Relaxed surfaces of GeNi2O4 (Fd-3m)

Miller indices refer to the conventional cell with roughly a = 8.2 Å. A slab's termination, or an adsorbate's site, needn't be the most stable one. Unless it was free, the lattice is the bulk crystal's, which may come from another functional.

A (311) slab with O2 beyond the crystal's formula (Ge16Ni32O66, net moment 1.4 μB), relaxed in r2SCAN:
114
Lattice="10.0696 0 0 -3.3565 11.1323 0 0 0 25.1386" pbc="T T F"
O 8.504 1.11 6.911
Ni 4.234 2.837 7.99
O 4.307 7.284 8.14
O 5.747 1.774 8.216
O 5.016 4.514 8.208
O 3.27 10.156 8.154
O 0.871 1.773 8.349
O -0.665 7.388 8.336
Ge 9.241 1.247 8.44
O 0.227 4.696 8.432
O -1.424 10.114 8.447
Ni 4.715 9.066 8.725
Ni 6.65 3.45 8.81
Ni 2.404 0.734 8.942
Ni 1.566 3.505 8.934
Ge 7.838 6.918 8.885
Ni 0.912 6.337 8.976
Ni 0.054 9.127 8.989
Ge 5.884 0.225 9.094
Ge 4.243 5.876 9.09
O 8.359 2.555 9.413
O 7.568 5.269 9.361
O 6.714 8.122 9.39
O 5.833 10.813 9.376
O 2.544 5.326 9.451
O 1.589 8.072 9.535
O 0.81 10.871 9.473
O 3.26 2.507 9.564
Ni -0.802 4.267 10.036
Ni -2.541 9.896 10.001
O 6.683 0.518 10.696
O 5.855 3.285 10.681
O 5.058 6.055 10.708
O 4.165 8.84 10.667
O 1.678 0.489 10.801
O 0.857 3.298 10.805
O -0.003 6.075 10.775
O -0.848 8.858 10.787
Ge 2.49 8.338 11.027
Ge 4.189 2.789 11.082
Ni 5.007 10.624 11.237
Ni 7.557 2.261 11.266
Ni 6.709 5.04 11.295
Ni 5.833 7.846 11.278
Ni 1.702 5.069 11.36
Ni 0.005 10.628 11.375
Ge 0.832 1.765 11.701
Ge -0.804 7.346 11.735
O 9.215 1.249 11.924
O 8.382 4.041 11.888
O 7.556 6.832 11.888
O 6.682 9.604 11.864
O 4.19 1.268 11.99
O 3.361 4.054 11.996
O 2.519 6.832 11.986
O 1.671 9.611 11.984
Ni 5.874 0.243 12.565
Ni 4.197 5.833 12.576
O 6.712 2.02 13.149
O 1.688 2.027 13.245
O 0.853 4.823 13.214
O 5.882 4.806 13.151
O 5.041 7.598 13.163
O -0.843 10.374 13.249
O 4.197 10.375 13.151
O 0.033 7.604 13.268
Ge -0.834 4.305 13.432
Ge -2.55 9.853 13.402
Ni 3.369 1.03 13.846
Ni 8.375 1.001 13.777
Ni 6.707 6.579 13.775
Ni 2.508 3.809 13.871
Ni 1.707 6.583 13.893
Ni 0.876 9.363 13.864
Ge 5.882 3.286 14.059
Ge 4.227 8.875 14.119
O 9.218 2.772 14.335
O 8.384 5.575 14.333
O 5.019 0.016 14.434
O 3.378 5.549 14.442
O -2.514 8.351 14.354
O 6.713 11.124 14.36
O 4.217 2.788 14.458
O 2.551 8.365 14.477
Ni 0.807 1.801 15.092
Ni -0.827 7.314 15.126
O 6.817 3.569 15.581
O 5.104 9.143 15.622
O 7.537 0.743 15.703
O 1.7 3.52 15.727
O 5.891 6.306 15.681
O -0.003 9.086 15.745
O 2.51 0.813 15.768
O 0.88 6.411 15.75
Ge 4.184 5.819 16.042
Ge 5.834 0.19 16.052
Ni 8.499 2.575 16.194
Ni 7.646 5.345 16.196
Ni 6.67 8.092 16.178
Ni 5.815 10.863 16.164
Ni 3.414 2.611 16.324
Ge -1.106 10.299 16.277
Ni 1.999 8.121 16.411
O -0.224 1.369 16.685
Ge 0.822 4.845 16.676
O -1.927 7.06 16.706
O -0.881 4.313 16.778
O -2.676 9.853 16.827
O 5.064 1.559 16.927
O 4.32 4.273 16.923
O 3.395 7 16.993
O 2.392 9.906 16.993
Ni 5.855 3.238 17.157
O 1.589 5.021 18.191

A (311) slab with Ge7O6 beyond the crystal's formula (Ge24Ni34O74), relaxed in r2SCAN:
132
Lattice="10.0696 0 0 -3.3565 11.1323 0 0 0 26.9945" pbc="T T F"
Ge -2.296 9.869 6.974
Ge -0.39 4.349 7.09
Ge 4.54 8.346 7.543
Ge 6.535 4.733 7.753
O -0.689 2.832 7.927
O 8.341 5.438 7.944
O 3.774 6.711 7.918
O -2.472 8.334 7.932
O -3.202 11.069 7.939
Ni 0.842 1.705 8.546
Ni -0.911 7.308 8.577
O 7.567 0.742 9.087
O 2.549 0.76 9.136
O 1.671 3.524 9.121
O 0.766 6.283 9.147
O -0.002 9.059 9.132
O 6.832 3.645 9.24
O 5.998 6.175 9.196
O 5.041 8.98 9.184
Ge 4.225 5.987 9.477
Ni 5.902 10.82 9.636
Ni 8.44 2.533 9.665
Ni 6.774 8.069 9.724
Ni 3.218 2.519 9.759
Ni 1.539 7.999 9.787
Ge 6.12 0.342 9.866
Ni 7.693 5.321 9.975
Ge -0.825 10.36 10.026
Ge 0.875 4.778 10.081
O 4.131 4.348 10.211
O 4.998 1.586 10.335
O 2.489 9.824 10.338
O -0.006 1.475 10.377
O -1.646 7.093 10.442
O -2.509 9.85 10.4
O -0.779 4.237 10.482
O 3.289 7.117 10.485
Ni 5.861 3.364 10.959
Ni 4.209 8.83 11.018
O 2.504 2.291 11.62
O 7.538 2.256 11.625
O 5.883 7.813 11.629
O 0.013 10.634 11.614
O 5.009 10.633 11.605
O 6.724 5.032 11.73
O 1.693 5.052 11.657
O 0.851 7.84 11.662
Ge 0.818 1.749 11.921
Ge -0.827 7.341 11.986
Ni 4.158 1.287 12.233
Ni 3.35 4.06 12.222
Ni 6.714 9.619 12.22
Ni 8.41 4 12.294
Ni 2.514 6.817 12.291
Ni 1.663 9.603 12.252
Ge 7.587 0.763 12.599
Ge 5.874 6.325 12.599
O 5.872 0.271 12.805
O 5.017 3.046 12.831
O 0.822 0.248 12.883
O 0.005 3.003 12.903
O -0.834 5.811 12.9
O 4.198 5.801 12.895
O -1.675 8.618 12.877
O 3.344 8.602 12.856
Ni 0.841 4.788 13.511
Ni -0.845 10.392 13.48
O 3.347 1.043 14.089
O 2.532 3.8 14.111
O 1.673 6.56 14.116
O 6.723 6.577 14.137
O 0.832 9.368 14.093
O 5.869 9.38 14.099
O 8.406 1.002 14.163
O 7.553 3.776 14.185
Ge 5.838 3.286 14.394
Ge 4.193 8.855 14.394
Ni 5.015 0.047 14.695
Ni -1.662 5.574 14.743
Ni -2.518 8.362 14.701
Ni -0.807 2.762 14.76
Ni 3.355 5.559 14.774
Ni -3.35 11.119 14.773
Ge 0.824 7.837 15.005
Ge 2.536 2.298 15.07
O -0.853 7.338 15.332
O -1.695 10.126 15.336
O 3.342 10.148 15.263
O 0.851 1.756 15.374
O 5.885 1.79 15.364
O -0.014 4.545 15.379
O 5.058 4.548 15.387
O 4.185 7.367 15.365
Ni 7.556 0.687 16.032
Ni 5.855 6.351 15.973
O 1.645 8.088 16.548
O 6.78 8.061 16.51
O 0.78 10.943 16.51
O 3.363 2.573 16.613
O 2.509 5.331 16.594
O 8.427 2.46 16.659
O 7.577 5.36 16.658
O 5.935 10.833 16.785
Ge -0.874 10.4 16.91
Ge 0.825 4.818 16.966
Ni 2.374 9.859 17.02
Ge 7.313 3.709 17.142
Ni 0.14 1.528 17.236
Ni -1.535 7.18 17.208
Ni 4.988 1.512 17.328
Ni 3.292 7.112 17.272
Ni 4.166 4.361 17.352
Ge 5.843 9.193 17.516
O 6.592 0.402 17.753
O 5.021 6.2 17.806
O -0.761 8.895 17.845
O 4.071 9.005 17.798
O 1.687 0.523 17.87
O 0.81 3.286 17.858
O 5.857 3.305 17.902
O 0.004 6.12 17.86
Ni 2.52 2.339 18.442
Ni 0.918 7.868 18.412
O 1.73 9.739 19.049
O 4.047 1.212 19.069
O 3.205 4.107 19.051
O 2.472 6.843 19.069
O 6.294 8.466 19.076
Ge 3.536 10.445 19.239
Ge 5.536 6.827 19.446
Ge 0.39 10.826 19.902
Ge 2.304 5.305 20.024
